Relaxed surfaces of TiCu2HgSe4 (P-42m)

Miller indices refer to the conventional cell with roughly a = 5.7 Å, c = 6.4 Å. A slab's termination, or an adsorbate's site, needn't be the most stable one. Unless it was free, the lattice is the bulk crystal's, which may come from another functional.

A (001) slab (12 Cu, 6 Hg, 24 Se and 6 Ti atoms), relaxed in r2SCAN:
48
Lattice="5.7055 0 0 0 11.4109 0 0 0 33.2329" pbc="T T F"
Hg 0 0 7.237
Se 4.31 4.295 9.126
Se 1.396 7.116 9.126
Se 1.453 1.449 9.187
Se 4.252 9.962 9.187
Cu 5.687 2.854 10.437
Ti 0 5.705 10.432
Cu 2.853 5.705 10.375
Cu 0.019 8.557 10.437
Ti 0 0 10.518
Cu 2.853 0 10.483
Se 4.246 1.462 11.81
Se 1.464 4.244 11.764
Se 4.241 7.167 11.764
Se 1.46 9.949 11.81
Hg 0 5.705 13.488
Hg 0 0 13.551
Se 1.45 1.444 15.301
Se 4.265 4.258 15.27
Se 1.441 7.153 15.27
Se 4.255 9.967 15.301
Ti 0 0 16.633
Cu 2.853 0 16.641
Cu 5.698 2.853 16.616
Ti 0 5.705 16.6
Cu 2.853 5.705 16.592
Cu 0.007 8.558 16.616
Se 1.45 4.261 17.932
Se 4.255 7.149 17.932
Se 4.265 1.447 17.963
Se 1.441 9.964 17.963
Hg 0 0 19.745
Hg 0 5.705 19.682
Se 4.246 4.244 21.423
Se 1.46 7.167 21.423
Se 1.464 1.462 21.469
Se 4.241 9.949 21.469
Ti 0 5.705 22.715
Ti 0 0 22.801
Cu 5.687 2.851 22.796
Cu 2.853 5.705 22.75
Cu 0.019 8.56 22.796
Cu 2.853 0 22.857
Se 1.453 4.256 24.046
Se 4.252 7.154 24.046
Se 4.31 1.41 24.107
Se 1.396 10.001 24.107
Hg 0 5.705 25.996

A (001) slab (6 Cu, 3 Hg, 12 Se and 3 Ti atoms), relaxed in r2SCAN with the first 11 atoms held:
24
Lattice="5.7055 0 0 0 5.7055 0 0 0 31.4751" pbc="T T F"
Hg 0 0 11.77
Se 4.259 1.446 13.528
Se 1.446 4.259 13.528
Ti 0 0 14.859
Cu 2.853 0 14.859
Cu 0 2.853 14.859
Se 1.446 1.446 16.19
Se 4.259 4.259 16.19
Hg 0 0 17.947
Se 4.259 1.446 19.705
Se 1.446 4.259 19.705
Se 4.306 1.4 7.419
Se 1.4 4.306 7.419
Ti 0 0 8.735
Cu 2.853 0 8.665
Cu 0 2.853 8.665
Se 1.464 1.464 10.044
Se 4.242 4.242 10.044
Ti 0 0 21.027
Cu 2.853 0 21.058
Cu 0 2.853 21.058
Se 1.432 1.432 22.343
Se 4.273 4.273 22.343
Hg 0 0 24.595

A (111) slab (8 Cu, 4 Hg, 16 Se and 4 Ti atoms), relaxed in r2SCAN with the first 16 atoms held:
32
Lattice="8.0687 0 0 4.0344 7.3783 0 0 0 26.5225" pbc="T T F"
Hg 4.034 0.38 10.728
Cu 6.052 4.069 10.728
Cu 10.086 4.069 10.728
Se 4.034 5.199 11.432
Se 8.069 5.168 11.479
Se 1.989 1.852 11.689
Se 6.08 1.852 11.689
Ti 4.034 2.966 12.417
Cu 2.017 1.863 14.106
Cu 6.052 1.863 14.106
Hg 4.034 5.553 14.106
Se 8.069 2.993 14.81
Se 4.034 2.962 14.857
Se 6.08 7.024 15.067
Se 10.058 7.024 15.067
Ti 8.069 0.76 15.795
Se 4.034 7.324 6.88
Hg 8.069 2.282 7.787
Cu 5.941 6.363 7.766
Cu 10.197 6.363 7.766
Se 4.034 0.019 8.059
Se 6.015 4.047 8.307
Se 10.122 4.047 8.307
Ti 8.069 5.132 9.027
Hg 8.069 3.363 17.46
Cu 6.083 7.037 17.491
Cu 10.054 7.037 17.491
Se 8.069 0.758 18.224
Se 4.034 0.751 18.34
Se 6.068 4.837 18.511
Se 10.07 4.837 18.511
Ti 8.069 5.939 19.106

A (112) slab (10 Cu, 5 Hg, 20 Se and 5 Ti atoms), relaxed in r2SCAN with the first 16 atoms held:
40
Lattice="8.0687 0 0 0 10.1621 0 0 0 25.7364" pbc="T T F"
Se 0 6.189 10.842
Se 4.034 6.144 10.877
Ti 0 3.755 11.029
Hg 4.034 8.836 11.029
Cu 2.017 2.154 12.255
Cu 6.052 2.154 12.255
Se 1.989 9.905 12.424
Se 6.08 9.905 12.424
Se 0 2.94 13.329
Se 4.034 2.985 13.295
Ti 4.034 0.552 13.481
Hg 0 5.633 13.481
Cu 2.017 9.113 14.708
Cu 6.052 9.113 14.708
Se 2.046 6.702 14.877
Se 6.023 6.702 14.877
Se 0 9.9 7.218
Se 2.033 6.145 7.514
Se 6.036 6.145 7.514
Cu 1.708 8.447 7.784
Cu 6.36 8.447 7.784
Se 4.034 9.345 8.32
Ti 4.034 6.919 8.528
Hg 0 1.562 8.896
Cu 2.003 5.387 9.767
Cu 6.066 5.387 9.767
Se 2.035 2.95 9.978
Se 6.034 2.95 9.978
Se 0 9.885 15.789
Se 4.034 9.899 15.767
Hg 4.034 2.45 15.918
Ti 0 7.515 15.94
Cu 2.011 5.891 17.211
Cu 6.058 5.891 17.211
Se 2.029 3.474 17.375
Se 6.039 3.474 17.375
Se 0 6.798 18.196
Ti 4.034 4.279 18.332
Se 4.034 6.6 18.347
Hg 0 0.756 19.045
